Relaxed structures from a DFT study of gaseous BHBr; name: bromohydridoboron

They can include metastable forms and fragments. An ion may have rearranged or come apart. Learned potentials proposed many of the starting structures.

The neutral form of BHBr (1 B, 1 Br and 1 H atoms, doublet), relaxed in ωB97X-D3(BJ):
3
pbc="F F F"
B -0.428 0.284 -0.08
H 0.102 0.581 -1.107
Br 0.326 -0.865 1.187

The cation of BHBr (1 B, 1 Br and 1 H atoms, charge +1, singlet), relaxed in ωB97X-D3(BJ):
3
pbc="F F F"
B 0 0.091 -0.164
H -0.005 0.664 -1.189
Br 0.006 -0.755 1.353

The anion of BHBr (1 B, 1 Br and 1 H atoms, charge -1, singlet), relaxed in ωB97X-D3(BJ):
3
pbc="F F F"
B -0.167 0.332 0.685
H 0.877 0.724 0.146
Br -0.71 -1.057 -0.831
